Relaxed structures from a DFT study of CH adsorbed on Rh(111) precovered with 2.0 CN per nm²

They can include metastable forms and reference structures, such as a clean host or a free molecule. Learned potentials proposed many of the starting structures, and made any amorphous part.

A slab (C3HN2Rh64), relaxed in rev-vdW-DF2 with the first 32 atoms held:
70
Lattice="10.7803 0 0 -5.3901 9.336 0 0 0 22.5" pbc="T T F"
Rh 0 1.556 6
Rh 2.695 1.556 6
Rh 5.39 1.556 6
Rh 8.085 1.556 6
Rh -1.347 3.89 6
Rh 1.347 3.89 6
Rh 4.043 3.89 6
Rh 6.738 3.89 6
Rh -2.695 6.224 6
Rh 0 6.224 6
Rh 2.695 6.224 6
Rh 5.39 6.224 6
Rh -4.043 8.558 6
Rh -1.348 8.558 6
Rh 1.348 8.558 6
Rh 4.043 8.558 6
Rh 1.347 0.778 8.2
Rh 4.043 0.778 8.2
Rh 6.738 0.778 8.2
Rh 9.433 0.778 8.2
Rh 0 3.112 8.2
Rh 2.695 3.112 8.2
Rh 5.39 3.112 8.2
Rh 8.085 3.112 8.2
Rh -1.347 5.446 8.2
Rh 1.347 5.446 8.2
Rh 4.043 5.446 8.2
Rh 6.738 5.446 8.2
Rh -2.695 7.78 8.2
Rh 0 7.78 8.2
Rh 2.695 7.78 8.2
Rh 5.39 7.78 8.2
Rh 0.006 0.015 10.389
Rh 1.343 2.336 10.359
Rh 4.038 2.335 10.367
Rh 6.739 2.337 10.37
Rh 9.425 2.334 10.358
Rh -2.677 4.667 10.385
Rh 0.005 4.669 10.371
Rh 2.679 4.669 10.358
Rh 5.397 4.67 10.362
Rh -4.045 7.008 10.357
Rh -1.354 6.999 10.382
Rh 1.341 7.006 10.352
Rh 4.047 7.009 10.38
Rh -2.701 9.334 10.365
Rh -0.011 9.324 10.356
Rh 2.708 9.324 10.375
Rh 2.709 1.563 12.53
Rh 5.373 1.553 12.533
Rh 1.38 3.875 12.516
Rh 4.029 3.887 12.53
Rh 6.697 3.874 12.519
Rh -1.363 8.594 12.516
Rh 4.04 8.565 12.514
Rh 8.016 1.536 12.608
Rh 0.029 1.56 12.588
Rh -1.339 3.913 12.579
Rh -2.672 6.205 12.588
Rh -0.037 6.211 12.613
Rh 2.735 6.194 12.609
Rh 5.361 6.202 12.58
Rh -4.044 8.616 12.606
Rh 1.326 8.597 12.608
C 1.357 6.997 13.756
C 9.198 2.193 13.987
C -4.033 7.264 13.988
N -0.614 2.746 14.502
N 6.715 6.16 14.521
H 1.358 6.996 14.86

A slab (C3HN2Rh64), relaxed in rev-vdW-DF2 with the first 32 atoms held:
70
Lattice="10.7803 0 0 -5.3901 9.336 0 0 0 22.5" pbc="T T F"
Rh 0 1.556 6
Rh 2.695 1.556 6
Rh 5.39 1.556 6
Rh 8.085 1.556 6
Rh -1.347 3.89 6
Rh 1.347 3.89 6
Rh 4.043 3.89 6
Rh 6.738 3.89 6
Rh -2.695 6.224 6
Rh 0 6.224 6
Rh 2.695 6.224 6
Rh 5.39 6.224 6
Rh -4.043 8.558 6
Rh -1.348 8.558 6
Rh 1.348 8.558 6
Rh 4.043 8.558 6
Rh 1.347 0.778 8.2
Rh 4.043 0.778 8.2
Rh 6.738 0.778 8.2
Rh 9.433 0.778 8.2
Rh 0 3.112 8.2
Rh 2.695 3.112 8.2
Rh 5.39 3.112 8.2
Rh 8.085 3.112 8.2
Rh -1.347 5.446 8.2
Rh 1.347 5.446 8.2
Rh 4.043 5.446 8.2
Rh 6.738 5.446 8.2
Rh -2.695 7.78 8.2
Rh 0 7.78 8.2
Rh 2.695 7.78 8.2
Rh 5.39 7.78 8.2
Rh 0.002 0.015 10.382
Rh 2.691 -0.001 10.376
Rh 8.071 0 10.359
Rh -1.351 2.339 10.351
Rh 1.35 2.335 10.373
Rh 4.033 2.33 10.366
Rh 6.719 2.325 10.383
Rh -2.673 4.665 10.389
Rh -0.007 4.673 10.367
Rh 2.683 4.665 10.372
Rh 5.383 4.668 10.358
Rh -4.042 7.011 10.356
Rh -1.351 7.011 10.371
Rh 1.329 7.009 10.356
Rh 4.032 6.999 10.358
Rh -0.013 9.328 10.376
Rh 8.046 1.53 12.521
Rh 4.036 3.931 12.529
Rh 6.712 3.914 12.527
Rh 2.68 6.236 12.529
Rh 5.378 6.226 12.528
Rh 4.024 8.538 12.522
Rh -4.118 8.557 12.527
Rh 1.384 8.554 12.52
Rh -0.052 1.498 12.573
Rh 2.672 1.56 12.573
Rh 5.417 1.621 12.571
Rh -1.425 3.85 12.572
Rh 1.409 3.926 12.593
Rh -2.766 6.193 12.613
Rh 0.021 6.214 12.613
Rh -1.378 8.531 12.687
C -1.373 6.894 13.81
C 4.092 0.643 14.026
C 0.228 3.241 13.963
N -0.724 2.687 14.495
N 4.49 1.497 14.783
H -1.372 6.821 14.91

A slab (C3HN2Rh64), relaxed in rev-vdW-DF2 with the first 32 atoms held:
70
Lattice="10.7803 0 0 -5.3901 9.336 0 0 0 22.5" pbc="T T F"
Rh 0 1.556 6
Rh 2.695 1.556 6
Rh 5.39 1.556 6
Rh 8.085 1.556 6
Rh -1.347 3.89 6
Rh 1.347 3.89 6
Rh 4.043 3.89 6
Rh 6.738 3.89 6
Rh -2.695 6.224 6
Rh 0 6.224 6
Rh 2.695 6.224 6
Rh 5.39 6.224 6
Rh -4.043 8.558 6
Rh -1.348 8.558 6
Rh 1.348 8.558 6
Rh 4.043 8.558 6
Rh 1.347 0.778 8.2
Rh 4.043 0.778 8.2
Rh 6.738 0.778 8.2
Rh 9.433 0.778 8.2
Rh 0 3.112 8.2
Rh 2.695 3.112 8.2
Rh 5.39 3.112 8.2
Rh 8.085 3.112 8.2
Rh -1.347 5.446 8.2
Rh 1.347 5.446 8.2
Rh 4.043 5.446 8.2
Rh 6.738 5.446 8.2
Rh -2.695 7.78 8.2
Rh 0 7.78 8.2
Rh 2.695 7.78 8.2
Rh 5.39 7.78 8.2
Rh 5.389 4.668 10.348
Rh 1.346 7.003 10.35
Rh -0.006 0.014 10.372
Rh 2.692 0.002 10.353
Rh 5.386 0.003 10.358
Rh 8.085 0.003 10.377
Rh 1.332 2.333 10.372
Rh 6.74 2.341 10.369
Rh 9.418 2.343 10.36
Rh 4.036 2.357 10.388
Rh -0.003 4.667 10.378
Rh 2.678 4.67 10.36
Rh 8.08 4.663 10.368
Rh -1.353 7.004 10.358
Rh 4.031 7.015 10.36
Rh 6.714 6.996 10.389
Rh 5.382 1.53 12.534
Rh 2.709 1.552 12.527
Rh 1.349 3.862 12.513
Rh -2.676 6.244 12.535
Rh -4.032 8.548 12.527
Rh -1.389 8.582 12.518
Rh 4.069 8.57 12.513
Rh 0.056 1.524 12.584
Rh 8.04 1.547 12.603
Rh -1.363 3.933 12.603
Rh 3.997 3.883 12.574
Rh 6.736 3.891 12.602
Rh -0.052 6.219 12.608
Rh 2.696 6.223 12.599
Rh 5.374 6.266 12.574
Rh 1.326 8.606 12.608
C 1.325 7.016 13.764
C 9.372 2.368 13.942
C 5.564 4.568 13.996
N 4.654 5.079 14.626
N -0.59 1.897 14.718
H 1.35 7.002 14.867

A slab (C3HN2Rh64), relaxed in rev-vdW-DF2 with the first 32 atoms held:
70
Lattice="10.7803 0 0 -5.3901 9.336 0 0 0 22.5" pbc="T T F"
Rh 0 1.556 6
Rh 2.695 1.556 6
Rh 5.39 1.556 6
Rh 8.085 1.556 6
Rh -1.347 3.89 6
Rh 1.347 3.89 6
Rh 4.043 3.89 6
Rh 6.738 3.89 6
Rh -2.695 6.224 6
Rh 0 6.224 6
Rh 2.695 6.224 6
Rh 5.39 6.224 6
Rh -4.043 8.558 6
Rh -1.348 8.558 6
Rh 1.348 8.558 6
Rh 4.043 8.558 6
Rh 1.347 0.778 8.2
Rh 4.043 0.778 8.2
Rh 6.738 0.778 8.2
Rh 9.433 0.778 8.2
Rh 0 3.112 8.2
Rh 2.695 3.112 8.2
Rh 5.39 3.112 8.2
Rh 8.085 3.112 8.2
Rh -1.347 5.446 8.2
Rh 1.347 5.446 8.2
Rh 4.043 5.446 8.2
Rh 6.738 5.446 8.2
Rh -2.695 7.78 8.2
Rh 0 7.78 8.2
Rh 2.695 7.78 8.2
Rh 5.39 7.78 8.2
Rh 5.387 4.674 10.348
Rh -0.005 0.014 10.385
Rh 2.693 0.001 10.357
Rh 1.34 2.338 10.351
Rh 4.041 2.339 10.37
Rh 6.74 2.333 10.365
Rh 9.428 2.341 10.367
Rh 0.002 4.667 10.376
Rh 2.683 4.653 10.409
Rh 8.08 4.654 10.389
Rh -1.348 7.002 10.355
Rh 1.352 6.992 10.351
Rh 4.04 7.006 10.368
Rh 6.73 6.995 10.37
Rh 0 9.332 10.361
Rh 2.7 9.327 10.371
Rh 2.732 1.526 12.528
Rh 5.402 1.519 12.523
Rh 8.069 1.529 12.538
Rh -2.676 6.245 12.527
Rh -4.034 8.549 12.527
Rh -1.384 8.569 12.514
Rh 4.068 8.585 12.527
Rh 0.04 1.498 12.581
Rh 1.403 3.839 12.575
Rh -1.42 3.934 12.61
Rh 4.034 3.874 12.573
Rh 6.749 3.87 12.579
Rh -0.037 6.234 12.611
Rh 2.714 6.218 12.607
Rh 5.384 6.284 12.607
Rh 1.341 8.6 12.615
C 1.346 7.01 13.771
C -0.251 3.232 13.967
C 5.401 4.941 14.001
N 0.713 2.678 14.486
N 5.395 3.839 14.536
H 1.342 7 14.875

A slab (C3HN2Rh64), relaxed in rev-vdW-DF2 with the first 32 atoms held:
70
Lattice="10.7803 0 0 -5.3901 9.336 0 0 0 22.5" pbc="T T F"
Rh 0 1.556 6
Rh 2.695 1.556 6
Rh 5.39 1.556 6
Rh 8.085 1.556 6
Rh -1.347 3.89 6
Rh 1.347 3.89 6
Rh 4.043 3.89 6
Rh 6.738 3.89 6
Rh -2.695 6.224 6
Rh 0 6.224 6
Rh 2.695 6.224 6
Rh 5.39 6.224 6
Rh -4.043 8.558 6
Rh -1.348 8.558 6
Rh 1.348 8.558 6
Rh 4.043 8.558 6
Rh 1.347 0.778 8.2
Rh 4.043 0.778 8.2
Rh 6.738 0.778 8.2
Rh 9.433 0.778 8.2
Rh 0 3.112 8.2
Rh 2.695 3.112 8.2
Rh 5.39 3.112 8.2
Rh 8.085 3.112 8.2
Rh -1.347 5.446 8.2
Rh 1.347 5.446 8.2
Rh 4.043 5.446 8.2
Rh 6.738 5.446 8.2
Rh -2.695 7.78 8.2
Rh 0 7.78 8.2
Rh 2.695 7.78 8.2
Rh 5.39 7.78 8.2
Rh -2.7 4.676 10.348
Rh 4.046 7 10.348
Rh 2.68 0.006 10.359
Rh 8.077 0.003 10.36
Rh -1.344 2.338 10.365
Rh 1.339 2.336 10.36
Rh 4.029 2.333 10.365
Rh 6.725 2.353 10.384
Rh -0.007 4.669 10.371
Rh 2.699 4.673 10.366
Rh 5.379 4.672 10.362
Rh -4.051 7.016 10.374
Rh -1.37 7.007 10.405
Rh 1.343 7.004 10.359
Rh -0.014 9.331 10.372
Rh 5.391 9.331 10.369
Rh 8.079 1.536 12.524
Rh -0.036 1.57 12.533
Rh 5.399 1.567 12.519
Rh 1.354 3.901 12.54
Rh 4.021 3.859 12.521
Rh 0.038 6.22 12.533
Rh 1.331 8.582 12.521
Rh 2.677 1.609 12.598
Rh -1.304 3.866 12.605
Rh 6.692 3.884 12.579
Rh -2.701 6.235 12.569
Rh 2.654 6.213 12.612
Rh 5.39 6.22 12.596
Rh -1.296 8.533 12.583
Rh -4.058 8.582 12.587
Rh 4.028 8.612 12.61
C 4.026 7.021 13.767
C 2.66 0.078 13.944
C -2.485 4.526 13.991
N 7.341 5.045 14.557
N -1.958 8.891 14.732
H 4.051 7.014 14.87
